Relaxed structures from a DFT study of interstitial O at the 1/2⟨111⟩ 71° mixed dislocation in Mo (Im-3m)

They can include metastable forms and reference structures, such as a clean host or a free molecule. Learned potentials proposed many of the starting structures, and made any amorphous part.

The defect in the dipole's cell (Mo609O), relaxed in PBEsol with the first 405 atoms held:
610
Lattice="37.2058 0 -0.4518 1.2365 31.0146 0.4354 0 0 8.1315" pbc="T T T"
Mo 36.503 13.11 -0.17
Mo 36.82 4.25 -0.085
Mo 21.181 4.267 -0.144
Mo 25.13 6.333 -0.12
Mo 32.86 6.316 -0.112
Mo 17.371 6.608 -0.111
Mo 28.992 8.49 -0.117
Mo 36.648 8.634 -0.127
Mo 21.357 8.67 -0.1
Mo 32.789 10.741 -0.128
Mo 25.204 10.775 -0.101
Mo 28.992 12.929 -0.115
Mo 21.506 13.174 -0.055
Mo 25.257 15.262 -0.067
Mo 13.905 9.036 0.001
Mo 17.725 11.089 -0.047
Mo 14.124 13.567 0.037
Mo 17.855 15.637 0.018
Mo 21.602 17.72 0.013
Mo 10.41 11.468 0.111
Mo 10.399 15.875 0.106
Mo 6.924 9.01 0.228
Mo 6.688 13.537 0.182
Mo 2.95 15.581 0.2
Mo 3.434 6.584 0.337
Mo 3.089 11.046 0.273
Mo 3.693 2.279 0.429
Mo 7.634 4.643 0.438
Mo 7.77 0.3 0.521
Mo 15.705 0.194 0.643
Mo 11.747 2.535 0.604
Mo 19.779 2.158 0.719
Mo 15.888 4.507 0.737
Mo 11.963 6.821 0.708
Mo 23.794 4.17 0.767
Mo 27.705 6.286 0.785
Mo 35.445 6.386 0.794
Mo 19.969 6.503 0.786
Mo 31.546 8.502 0.784
Mo 23.896 8.584 0.795
Mo 16.336 8.886 0.841
Mo 27.727 10.72 0.792
Mo 35.31 10.815 0.764
Mo 20.198 10.967 0.831
Mo 31.505 12.939 0.774
Mo 23.987 13.062 0.827
Mo 16.582 13.432 0.902
Mo 20.321 15.509 0.894
Mo 5.072 28.987 0.946
Mo 9.275 9.206 1.041
Mo 12.848 11.391 0.952
Mo 9.16 13.642 1.036
Mo 12.898 15.846 0.98
Mo 16.654 17.957 0.961
Mo 9.136 18.08 1.014
Mo 20.443 20.052 0.958
Mo 5.331 20.204 1.024
Mo 12.914 20.298 0.997
Mo 16.745 22.435 0.993
Mo 9.094 22.517 1.004
Mo 5.196 24.632 0.994
Mo 12.935 24.733 1.003
Mo 16.847 26.849 1.021
Mo 9.049 26.926 0.991
Mo 12.955 29.146 1.013
Mo 5.542 11.198 1.137
Mo 5.418 15.718 1.07
Mo 20.862 28.861 1.069
Mo 6.079 6.699 1.244
Mo 1.978 8.735 1.219
Mo 1.771 13.242 1.159
Mo 2.253 4.361 1.279
Mo 2.436 0.066 1.365
Mo 6.379 2.417 1.367
Mo 10.411 0.344 1.469
Mo 10.405 4.759 1.465
Mo 18.37 0.067 1.57
Mo 14.434 2.425 1.569
Mo 37.691 15.438 1.589
Mo 18.549 4.379 1.656
Mo 30.28 6.28 1.691
Mo 22.553 6.41 1.687
Mo 14.726 6.717 1.691
Mo 26.442 8.519 1.693
Mo 34.1 8.553 1.686
Mo 18.83 8.77 1.719
Mo 30.258 10.707 1.687
Mo 22.694 10.862 1.719
Mo 26.483 12.975 1.71
Mo 34.012 13.005 1.66
Mo 15.277 11.234 1.798
Mo 19.039 13.299 1.776
Mo 22.786 15.382 1.77
Mo 19.135 17.845 1.843
Mo 11.562 9.219 1.891
Mo 11.65 13.653 1.893
Mo 7.902 15.827 1.942
Mo 15.384 15.757 1.855
Mo 11.649 18.09 1.903
Mo 15.437 20.244 1.889
Mo 7.852 20.278 1.916
Mo 19.283 22.349 1.888
Mo 11.648 22.529 1.905
Mo 7.78 24.703 1.9
Mo 15.511 24.686 1.909
Mo 19.46 26.752 1.932
Mo 11.648 26.949 1.905
Mo 7.714 29.086 1.871
Mo 15.577 29.082 1.937
Mo 7.973 11.368 1.982
Mo 4.231 13.387 2.03
Mo 4.138 17.908 1.959
Mo 0.83 6.478 2.149
Mo 4.482 8.855 2.097
Mo 0.609 10.919 2.105
Mo 1.02 2.149 2.216
Mo 4.919 4.491 2.198
Mo 8.834 6.815 2.218
Mo 5.109 0.192 2.293
Mo 9.07 2.532 2.331
Mo 13.05 0.301 2.416
Mo 17.114 2.289 2.507
Mo 13.177 4.653 2.495
Mo 36.503 13.11 2.54
Mo 36.82 4.25 2.625
Mo 21.181 4.267 2.567
Mo 25.13 6.333 2.59
Mo 32.86 6.316 2.599
Mo 17.371 6.608 2.6
Mo 28.992 8.49 2.594
Mo 36.648 8.634 2.584
Mo 21.357 8.67 2.61
Mo 32.789 10.741 2.583
Mo 25.204 10.775 2.61
Mo 28.992 12.929 2.596
Mo 25.257 15.262 2.644
Mo 13.905 9.036 2.712
Mo 17.725 11.089 2.663
Mo 21.506 13.174 2.656
Mo 14.124 13.567 2.748
Mo 17.855 15.637 2.729
Mo 21.602 17.72 2.723
Mo 10.41 11.467 2.822
Mo 10.399 15.875 2.816
Mo 6.629 18.014 2.839
Mo 14.158 18.044 2.789
Mo 17.947 20.157 2.78
Mo 10.383 20.311 2.812
Mo 6.541 22.465 2.813
Mo 14.199 22.5 2.805
Mo 18.088 24.609 2.811
Mo 10.36 24.739 2.807
Mo 6.441 26.862 2.786
Mo 14.244 26.919 2.819
Mo 10.339 29.147 2.796
Mo 6.924 9.01 2.939
Mo 6.688 13.537 2.893
Mo 2.95 15.581 2.911
Mo 18.212 28.98 2.86
Mo 3.434 6.584 3.047
Mo 3.089 11.046 2.983
Mo 3.693 2.279 3.139
Mo 7.634 4.643 3.148
Mo 7.77 0.3 3.232
Mo 11.747 2.535 3.315
Mo 15.705 0.194 3.353
Mo 19.779 2.158 3.43
Mo 15.888 4.507 3.448
Mo 11.963 6.821 3.419
Mo 23.794 4.17 3.477
Mo 27.705 6.286 3.495
Mo 35.445 6.386 3.505
Mo 19.969 6.503 3.497
Mo 31.546 8.502 3.495
Mo 23.896 8.584 3.505
Mo 27.727 10.72 3.502
Mo 35.31 10.815 3.475
Mo 20.198 10.967 3.542
Mo 31.505 12.939 3.485
Mo 23.987 13.062 3.537
Mo 16.336 8.886 3.552
Mo 16.582 13.432 3.612
Mo 20.321 15.509 3.605
Mo 12.848 11.391 3.662
Mo 9.16 13.642 3.746
Mo 12.898 15.846 3.691
Mo 16.654 17.957 3.672
Mo 9.136 18.08 3.725
Mo 20.443 20.052 3.668
Mo 5.331 20.204 3.735
Mo 12.914 20.298 3.707
Mo 16.745 22.435 3.704
Mo 9.094 22.517 3.714
Mo 5.196 24.632 3.704
Mo 12.935 24.733 3.714
Mo 16.847 26.849 3.732
Mo 9.049 26.926 3.701
Mo 5.072 28.987 3.657
Mo 12.955 29.146 3.724
Mo 9.274 9.205 3.752
Mo 5.542 11.198 3.848
Mo 5.418 15.718 3.78
Mo 20.862 28.861 3.78
Mo 1.978 8.735 3.929
Mo 1.771 13.242 3.869
Mo 2.253 4.361 3.99
Mo 6.079 6.699 3.954
Mo 2.436 0.066 4.075
Mo 6.379 2.417 4.078
Mo 10.411 0.344 4.179
Mo 10.405 4.759 4.176
Mo 18.37 0.067 4.28
Mo 14.434 2.425 4.279
Mo 37.691 15.438 4.299
Mo 18.549 4.379 4.367
Mo 30.28 6.28 4.402
Mo 22.553 6.41 4.398
Mo 14.726 6.717 4.402
Mo 26.442 8.519 4.404
Mo 34.1 8.553 4.396
Mo 18.83 8.77 4.429
Mo 30.258 10.707 4.397
Mo 22.694 10.862 4.429
Mo 26.483 12.975 4.42
Mo 34.012 13.005 4.37
Mo 15.277 11.234 4.509
Mo 19.039 13.299 4.487
Mo 22.786 15.382 4.48
Mo 11.562 9.219 4.602
Mo 11.65 13.653 4.603
Mo 15.384 15.757 4.565
Mo 19.135 17.845 4.553
Mo 11.649 18.09 4.613
Mo 15.437 20.244 4.6
Mo 7.852 20.278 4.627
Mo 19.283 22.349 4.599
Mo 11.648 22.529 4.616
Mo 7.78 24.703 4.61
Mo 15.511 24.686 4.619
Mo 19.46 26.752 4.642
Mo 11.648 26.949 4.616
Mo 7.714 29.086 4.581
Mo 15.577 29.082 4.647
Mo 7.973 11.368 4.693
Mo 4.231 13.387 4.741
Mo 7.902 15.827 4.653
Mo 4.138 17.908 4.669
Mo 4.482 8.855 4.808
Mo 0.609 10.919 4.816
Mo 1.02 2.149 4.926
Mo 4.919 4.491 4.909
Mo 0.83 6.478 4.86
Mo 8.834 6.815 4.928
Mo 5.109 0.192 5.004
Mo 9.07 2.532 5.041
Mo 13.05 0.301 5.126
Mo 17.114 2.289 5.218
Mo 13.177 4.653 5.205
Mo 36.82 4.25 5.336
Mo 21.181 4.267 5.277
Mo 25.13 6.333 5.301
Mo 32.86 6.316 5.309
Mo 17.371 6.608 5.31
Mo 28.992 8.49 5.304
Mo 36.648 8.634 5.294
Mo 21.357 8.67 5.321
Mo 32.788 10.741 5.293
Mo 25.204 10.775 5.32
Mo 28.992 12.929 5.307
Mo 36.503 13.11 5.251
Mo 13.905 9.036 5.422
Mo 17.725 11.089 5.374
Mo 21.506 13.174 5.366
Mo 25.257 15.262 5.354
Mo 17.855 15.637 5.439
Mo 21.602 17.721 5.434
Mo 10.41 11.467 5.532
Mo 14.124 13.567 5.459
Mo 10.399 15.875 5.527
Mo 14.158 18.044 5.5
Mo 17.947 20.157 5.49
Mo 10.383 20.311 5.522
Mo 6.541 22.465 5.524
Mo 14.199 22.5 5.516
Mo 18.088 24.609 5.522
Mo 10.36 24.739 5.518
Mo 6.441 26.862 5.497
Mo 14.244 26.919 5.529
Mo 10.339 29.147 5.507
Mo 6.924 9.01 5.649
Mo 6.688 13.537 5.603
Mo 2.95 15.581 5.621
Mo 6.629 18.014 5.55
Mo 18.212 28.98 5.57
Mo 3.089 11.046 5.694
Mo 3.693 2.279 5.85
Mo 3.434 6.584 5.758
Mo 7.77 0.3 5.942
Mo 7.634 4.642 5.859
Mo 11.747 2.535 6.025
Mo 15.705 0.194 6.064
Mo 19.779 2.158 6.14
Mo 11.963 6.821 6.129
Mo 23.794 4.17 6.188
Mo 15.888 4.507 6.158
Mo 27.705 6.286 6.206
Mo 35.445 6.386 6.215
Mo 19.969 6.503 6.207
Mo 31.546 8.502 6.205
Mo 23.896 8.584 6.216
Mo 27.727 10.72 6.213
Mo 35.31 10.815 6.185
Mo 31.505 12.939 6.195
Mo 23.987 13.062 6.248
Mo 16.336 8.886 6.262
Mo 20.198 10.967 6.252
Mo 16.582 13.432 6.323
Mo 20.321 15.509 6.315
Mo 12.848 11.39 6.373
Mo 12.898 15.846 6.401
Mo 16.654 17.957 6.382
Mo 9.136 18.08 6.435
Mo 20.443 20.052 6.379
Mo 5.331 20.204 6.445
Mo 12.914 20.298 6.418
Mo 16.745 22.435 6.415
Mo 9.094 22.517 6.425
Mo 5.196 24.632 6.415
Mo 12.935 24.733 6.424
Mo 16.847 26.849 6.442
Mo 9.049 26.926 6.412
Mo 5.072 28.987 6.367
Mo 12.955 29.146 6.434
Mo 9.274 9.206 6.463
Mo 9.16 13.642 6.457
Mo 5.418 15.718 6.491
Mo 20.862 28.861 6.49
Mo 1.978 8.735 6.64
Mo 5.542 11.198 6.558
Mo 1.771 13.242 6.58
Mo 2.253 4.361 6.7
Mo 6.079 6.699 6.665
Mo 2.436 0.066 6.786
Mo 6.379 2.417 6.789
Mo 10.411 0.344 6.89
Mo 10.405 4.758 6.887
Mo 18.37 0.067 6.991
Mo 14.434 2.425 6.99
Mo 37.691 15.438 7.009
Mo 18.549 4.379 7.078
Mo 30.28 6.28 7.113
Mo 22.553 6.41 7.109
Mo 14.726 6.717 7.113
Mo 26.442 8.519 7.115
Mo 34.1 8.553 7.107
Mo 18.83 8.77 7.14
Mo 30.258 10.707 7.108
Mo 22.694 10.862 7.14
Mo 26.483 12.975 7.131
Mo 34.012 13.005 7.081
Mo 15.277 11.234 7.22
Mo 19.039 13.299 7.198
Mo 22.786 15.382 7.191
Mo 11.562 9.219 7.313
Mo 11.65 13.653 7.314
Mo 15.384 15.757 7.276
Mo 19.135 17.845 7.264
Mo 11.649 18.09 7.324
Mo 15.437 20.244 7.311
Mo 7.852 20.278 7.338
Mo 19.283 22.349 7.31
Mo 11.648 22.529 7.327
Mo 7.78 24.703 7.321
Mo 15.511 24.686 7.33
Mo 11.648 26.949 7.327
Mo 7.714 29.086 7.292
Mo 7.973 11.368 7.404
Mo 7.902 15.827 7.364
Mo 4.138 17.908 7.38
Mo 19.46 26.752 7.353
Mo 15.577 29.082 7.358
Mo 4.482 8.855 7.519
Mo 0.609 10.919 7.527
Mo 4.231 13.387 7.452
Mo 1.02 2.149 7.637
Mo 4.919 4.491 7.62
Mo 0.83 6.478 7.571
Mo 8.834 6.815 7.639
Mo 5.109 0.192 7.715
Mo 13.05 0.301 7.837
Mo 9.07 2.532 7.752
Mo 17.114 2.289 7.929
Mo 13.177 4.653 7.916
Mo 14.158 18.044 8.211
Mo 17.947 20.157 8.201
Mo 10.383 20.311 8.233
Mo 6.541 22.465 8.235
Mo 14.199 22.5 8.227
Mo 18.088 24.609 8.233
Mo 10.36 24.739 8.229
Mo 6.441 26.862 8.208
Mo 14.244 26.919 8.24
Mo 10.339 29.147 8.218
Mo 6.629 18.014 8.261
Mo 18.212 28.98 8.281
Mo 25.06 1.946 -0.158
Mo 32.738 15.187 -0.151
Mo 32.923 1.928 -0.088
Mo 28.993 4.07 -0.121
Mo 28.991 17.368 -0.099
Mo 25.366 19.79 -0.005
Mo 21.806 22.245 0.07
Mo 25.87 24.302 0.087
Mo 22.08 26.643 0.13
Mo 29.979 26.352 0.157
Mo 26.176 28.616 0.196
Mo 22.264 30.958 0.214
Mo 30.217 30.677 0.298
Mo 34.259 28.602 0.416
Mo 38.206 30.954 0.424
Mo 34.637 24.294 0.556
Mo 35.223 15.295 0.722
Mo 35.117 19.799 0.661
Mo 27.683 1.879 0.764
Mo 35.567 2.031 0.842
Mo 31.591 4.091 0.794
Mo 27.741 15.174 0.809
Mo 31.481 17.371 0.761
Mo 27.799 19.64 0.844
Mo 31.399 21.793 0.76
Mo 24.061 17.587 0.887
Mo 24.298 22.132 0.951
Mo 1.474 22.278 1.028
Mo 28.4 24.152 1.002
Mo 20.665 24.514 1.004
Mo 24.72 26.524 1.036
Mo 1.19 26.661 0.967
Mo 1.669 17.771 1.086
Mo 24.923 30.839 1.134
Mo 28.853 28.502 1.158
O 31.258 25.305 1.31
Mo 33.061 26.359 1.344
Mo 32.864 30.71 1.258
Mo 36.953 28.745 1.361
Mo 37.566 19.962 1.525
Mo 37.235 24.431 1.463
Mo 22.423 2.044 1.634
Mo 33.957 17.469 1.615
Mo 33.771 21.955 1.574
Mo 30.299 1.867 1.695
Mo 26.396 4.103 1.676
Mo 34.198 4.155 1.712
Mo 30.239 15.143 1.685
Mo 30.234 19.546 1.688
Mo 26.519 17.457 1.754
Mo 22.916 19.927 1.837
Mo 26.734 21.979 1.809
Mo 4 22.382 1.917
Mo 23.249 24.41 1.895
Mo 3.825 26.77 1.874
Mo 27.39 26.39 1.973
Mo 23.512 28.742 1.983
Mo 31.558 28.499 2.145
Mo 27.581 30.73 2.071
Mo 35.529 30.823 2.201
Mo 35.745 26.537 2.304
Mo 36.193 22.147 2.418
Mo 25.06 1.945 2.549
Mo 36.416 17.62 2.478
Mo 32.683 19.625 2.532
Mo 32.178 23.966 2.488
Mo 32.923 1.928 2.622
Mo 28.994 4.07 2.589
Mo 32.737 15.188 2.56
Mo 28.99 17.366 2.61
Mo 29.094 21.814 2.618
Mo 25.366 19.788 2.705
Mo 2.419 28.871 2.737
Mo 2.834 20.096 2.849
Mo 21.806 22.245 2.781
Mo 25.849 24.304 2.81
Mo 2.617 24.541 2.804
Mo 22.082 26.641 2.84
Mo 26.187 28.611 2.907
Mo 22.264 30.958 2.925
Mo 30.154 26.202 2.986
Mo 30.221 30.675 3.012
Mo 34.259 28.593 3.125
Mo 38.206 30.954 3.134
Mo 34.638 24.297 3.292
Mo 35.223 15.295 3.433
Mo 35.116 19.802 3.378
Mo 27.684 1.877 3.475
Mo 31.59 4.09 3.505
Mo 27.742 15.175 3.521
Mo 31.481 17.369 3.472
Mo 31.392 21.753 3.487
Mo 35.567 2.03 3.552
Mo 24.061 17.588 3.598
Mo 27.798 19.638 3.554
Mo 24.296 22.13 3.663
Mo 1.476 22.278 3.74
Mo 28.567 24.184 3.74
Mo 20.666 24.514 3.714
Mo 1.192 26.66 3.677
Mo 1.669 17.771 3.797
Mo 24.72 26.524 3.751
Mo 24.923 30.838 3.845
Mo 28.887 28.468 3.861
Mo 32.867 30.706 3.967
Mo 33.027 26.379 4.083
Mo 36.952 28.744 4.072
Mo 37.564 19.964 4.236
Mo 37.239 24.434 4.176
Mo 22.425 2.045 4.344
Mo 33.956 17.471 4.327
Mo 33.758 21.968 4.302
Mo 30.301 1.867 4.405
Mo 26.396 4.102 4.386
Mo 34.198 4.155 4.421
Mo 30.24 15.145 4.397
Mo 30.234 19.54 4.404
Mo 26.52 17.456 4.466
Mo 22.916 19.929 4.548
Mo 26.736 21.992 4.515
Mo 4 22.383 4.628
Mo 23.246 24.409 4.608
Mo 3.825 26.77 4.586
Mo 27.424 26.38 4.673
Mo 23.512 28.742 4.691
Mo 27.574 30.742 4.769
Mo 31.553 28.476 4.851
Mo 35.529 30.825 4.912
Mo 35.739 26.532 5.023
Mo 36.187 22.152 5.131
Mo 31.844 24.174 5.062
Mo 36.416 17.623 5.187
Mo 32.682 19.634 5.247
Mo 25.062 1.944 5.263
Mo 32.922 1.929 5.332
Mo 28.993 4.071 5.3
Mo 32.738 15.187 5.27
Mo 28.991 17.368 5.322
Mo 29.094 21.806 5.325
Mo 25.366 19.789 5.415
Mo 2.417 28.872 5.447
Mo 21.805 22.244 5.491
Mo 25.878 24.307 5.509
Mo 2.61 24.541 5.515
Mo 22.081 26.644 5.55
Mo 2.834 20.095 5.56
Mo 26.185 28.616 5.611
Mo 22.265 30.958 5.635
Mo 30.195 26.242 5.673
Mo 30.22 30.674 5.721
Mo 34.264 28.601 5.838
Mo 38.207 30.954 5.846
Mo 34.595 24.309 5.99
Mo 35.224 15.295 6.143
Mo 35.117 19.799 6.09
Mo 27.684 1.878 6.185
Mo 31.591 4.091 6.215
Mo 27.741 15.174 6.231
Mo 31.481 17.37 6.185
Mo 31.386 21.813 6.192
Mo 35.567 2.031 6.262
Mo 24.061 17.588 6.309
Mo 27.796 19.639 6.27
Mo 24.3 22.134 6.373
Mo 28.591 24.187 6.437
Mo 20.667 24.514 6.425
Mo 1.192 26.664 6.389
Mo 1.669 17.771 6.507
Mo 1.474 22.277 6.452
Mo 24.724 26.52 6.456
Mo 28.84 28.53 6.542
Mo 24.923 30.838 6.554
Mo 33.032 26.394 6.741
Mo 32.864 30.707 6.679
Mo 36.949 28.745 6.783
Mo 37.567 19.963 6.945
Mo 37.23 24.434 6.881
Mo 33.955 17.47 7.036
Mo 33.741 22 6.995
Mo 30.3 1.869 7.116
Mo 22.424 2.045 7.055
Mo 26.396 4.103 7.097
Mo 34.198 4.155 7.132
Mo 30.239 15.145 7.106
Mo 30.238 19.553 7.11
Mo 26.519 17.457 7.176
Mo 26.742 21.989 7.223
Mo 22.917 19.929 7.258
Mo 4 22.384 7.337
Mo 23.249 24.411 7.316
Mo 3.824 26.769 7.295
Mo 27.404 26.405 7.372
Mo 23.512 28.741 7.402
Mo 27.578 30.733 7.486
Mo 31.55 28.471 7.566
Mo 35.532 30.83 7.622
Mo 31.887 24.193 7.735
Mo 35.74 26.529 7.73
Mo 36.187 22.149 7.832
Mo 36.416 17.623 7.899
Mo 32.679 19.64 7.951
Mo 29.099 21.826 8.046
Mo 2.614 24.541 8.227
Mo 2.419 28.873 8.159
Mo 2.834 20.095 8.271

The defect in the perfect supercell (Mo216O), relaxed in PBEsol with the first 24 atoms held:
217
Lattice="20.444 0 -0.9035 11.4997 19.9182 0 0 0 8.1315" pbc="T T T"
Mo 11.5 11.066 0
Mo 7.667 13.279 0
Mo 26.833 15.492 0
Mo 14.055 11.066 0.904
Mo 10.222 13.279 0.904
Mo 25.555 17.705 0.904
Mo 12.778 8.853 1.807
Mo 24.277 15.492 1.807
Mo 11.5 11.066 2.711
Mo 7.667 13.279 2.711
Mo 26.833 15.492 2.711
Mo 14.055 11.066 3.614
Mo 10.222 13.279 3.614
Mo 25.555 17.705 3.614
Mo 12.778 8.853 4.518
Mo 24.277 15.492 4.518
Mo 11.5 11.066 5.421
Mo 7.667 13.279 5.421
Mo 26.833 15.492 5.421
Mo 14.055 11.066 6.325
Mo 10.222 13.279 6.325
Mo 25.555 17.705 6.325
Mo 12.778 8.853 7.228
Mo 24.277 15.492 7.228
Mo 0.004 0.006 0.004
Mo 15.335 -0.001 0.001
Mo 11.505 2.214 0.006
Mo 19.173 2.217 -0.005
Mo 7.659 4.43 0.001
Mo 15.33 4.425 -0.004
Mo 22.994 4.438 -0.013
Mo 11.498 6.64 0.001
Mo 19.152 6.654 -0.017
Mo 7.668 8.85 -0.007
Mo 15.326 8.856 -0.007
Mo 22.995 8.87 -0.018
Mo 19.159 11.076 -0.014
Mo 15.33 13.276 0.004
Mo 23.003 13.282 -0.004
Mo 11.496 15.49 0.007
Mo 19.173 15.481 0.01
Mo 15.341 17.678 0.026
Mo 23.006 17.704 0.006
Mo 19.189 19.896 0.024
Mo 3.989 1.95 0.213
Mo 17.894 0 0.903
Mo 6.433 2.188 0.946
Mo 14.057 2.215 0.905
Mo 10.225 4.426 0.91
Mo 17.885 4.428 0.889
Mo 6.381 6.637 0.896
Mo 14.052 6.639 0.901
Mo 21.718 6.648 0.87
Mo 10.222 8.853 0.902
Mo 17.877 8.861 0.891
Mo 6.392 11.067 0.897
Mo 21.721 11.078 0.892
Mo 17.886 13.279 0.906
Mo 25.558 13.279 0.901
Mo 14.053 15.483 0.916
Mo 21.727 15.489 0.91
Mo 10.221 17.702 0.913
Mo 17.905 17.678 0.926
Mo 14.055 19.871 0.949
Mo 21.734 19.915 0.915
Mo 12.783 0.002 1.811
Mo 1.282 2.199 1.818
Mo 8.959 2.214 1.823
Mo 16.613 2.212 1.802
Mo 5.121 4.414 1.815
Mo 12.774 4.426 1.808
Mo 20.433 4.439 1.775
Mo 8.943 6.636 1.805
Mo 16.6 6.643 1.795
Mo 24.274 6.654 1.774
Mo 5.112 8.856 1.789
Mo 20.422 8.888 1.775
Mo 8.945 11.066 1.805
Mo 16.607 11.069 1.803
Mo 24.281 11.074 1.795
Mo 12.775 13.277 1.81
Mo 20.445 13.278 1.805
Mo 8.944 15.493 1.81
Mo 16.613 15.48 1.821
Mo 12.771 17.693 1.825
Mo 20.457 17.696 1.821
Mo 28.111 17.706 1.81
Mo 16.664 19.827 1.891
Mo 22.99 4.447 2.648
Mo 15.336 -0.001 2.711
Mo 11.5 2.212 2.717
Mo 19.165 2.215 2.702
Mo 7.669 4.425 2.721
Mo 15.333 4.428 2.705
Mo 11.498 6.641 2.712
Mo 19.148 6.656 2.684
Mo 7.668 8.851 2.704
Mo 15.326 8.854 2.705
Mo 22.996 8.875 2.682
Mo 19.159 11.074 2.702
Mo 15.33 13.277 2.715
Mo 23.003 13.281 2.707
Mo 11.499 15.491 2.718
Mo 19.174 15.483 2.721
Mo 15.337 17.683 2.741
Mo 23.006 17.704 2.717
Mo 11.501 19.916 2.725
Mo 19.186 19.902 2.739
Mo 3.845 2.192 2.777
Mo 21.669 6.731 3.532
Mo 17.891 0.003 3.618
Mo 6.4 2.201 3.648
Mo 14.059 2.214 3.614
Mo 21.711 2.226 3.607
Mo 10.221 4.428 3.62
Mo 17.875 4.425 3.6
Mo 6.388 6.642 3.601
Mo 14.051 6.638 3.611
Mo 10.222 8.852 3.612
Mo 17.877 8.862 3.601
Mo 6.39 11.067 3.608
Mo 21.72 11.078 3.601
Mo 17.887 13.28 3.617
Mo 25.558 13.281 3.612
Mo 14.052 15.484 3.627
Mo 21.726 15.489 3.62
Mo 10.221 17.707 3.622
Mo 17.911 17.67 3.648
Mo 14.059 19.905 3.649
Mo 21.734 19.915 3.627
Mo 12.781 0.001 4.521
Mo 8.948 2.212 4.534
Mo 16.609 2.214 4.513
Mo 5.108 4.442 4.508
Mo 12.777 4.425 4.518
Mo 20.4 4.453 4.478
Mo 8.94 6.64 4.52
Mo 16.599 6.643 4.508
Mo 24.279 6.688 4.474
Mo 5.118 8.865 4.501
Mo 20.427 8.88 4.497
Mo 8.945 11.065 4.516
Mo 16.605 11.069 4.513
Mo 24.28 11.075 4.506
Mo 12.775 13.279 4.521
Mo 20.447 13.279 4.516
Mo 8.944 15.492 4.52
Mo 16.612 15.48 4.531
Mo 12.777 17.702 4.537
Mo 20.456 17.697 4.532
Mo 28.111 17.705 4.52
Mo 16.616 19.909 4.552
Mo 22.842 4.693 5.215
Mo 0.008 0.003 5.431
Mo 15.336 0 5.422
Mo 3.841 2.201 5.438
Mo 11.503 2.215 5.427
Mo 19.175 2.21 5.422
Mo 7.662 4.422 5.428
Mo 15.329 4.426 5.417
Mo 11.498 6.641 5.421
Mo 19.144 6.662 5.399
Mo 7.668 8.856 5.413
Mo 15.327 8.854 5.416
Mo 22.992 8.88 5.397
Mo 19.16 11.077 5.413
Mo 15.33 13.276 5.426
Mo 23.002 13.281 5.418
Mo 11.497 15.491 5.429
Mo 19.174 15.482 5.437
Mo 15.338 17.688 5.441
Mo 23.007 17.703 5.429
Mo 30.665 17.708 5.43
Mo 19.182 19.904 5.44
Mo 17.891 0 6.326
Mo 14.058 2.212 6.326
Mo 21.719 2.213 6.327
Mo 10.219 4.427 6.332
Mo 17.879 4.429 6.314
Mo 6.386 6.634 6.323
Mo 14.05 6.638 6.322
Mo 21.688 6.697 6.297
Mo 10.222 8.854 6.322
Mo 17.876 8.863 6.313
Mo 25.557 8.863 6.312
Mo 6.393 11.068 6.319
Mo 21.72 11.078 6.314
Mo 17.888 13.275 6.326
Mo 25.558 13.28 6.321
Mo 14.053 15.484 6.337
Mo 21.728 15.49 6.329
Mo 17.901 17.685 6.339
Mo 21.732 19.915 6.336
Mo 6.412 2.192 6.353
Mo 14.065 19.889 6.356
Mo 12.783 0.002 7.231
Mo 8.955 2.211 7.24
Mo 16.615 2.212 7.223
O 3.2 3.313 7.216
Mo 5.116 4.426 7.226
Mo 12.776 4.428 7.228
Mo 20.424 4.448 7.203
Mo 8.943 6.64 7.228
Mo 16.602 6.643 7.218
Mo 24.268 6.667 7.198
Mo 20.431 8.873 7.216
Mo 8.945 11.066 7.227
Mo 16.604 11.068 7.225
Mo 24.279 11.073 7.218
Mo 12.775 13.277 7.232
Mo 20.445 13.283 7.228
Mo 8.943 15.492 7.23
Mo 16.613 15.48 7.24
Mo 12.776 17.695 7.243
Mo 20.457 17.696 7.241
Mo 28.111 17.704 7.231
Mo 16.645 19.864 7.258
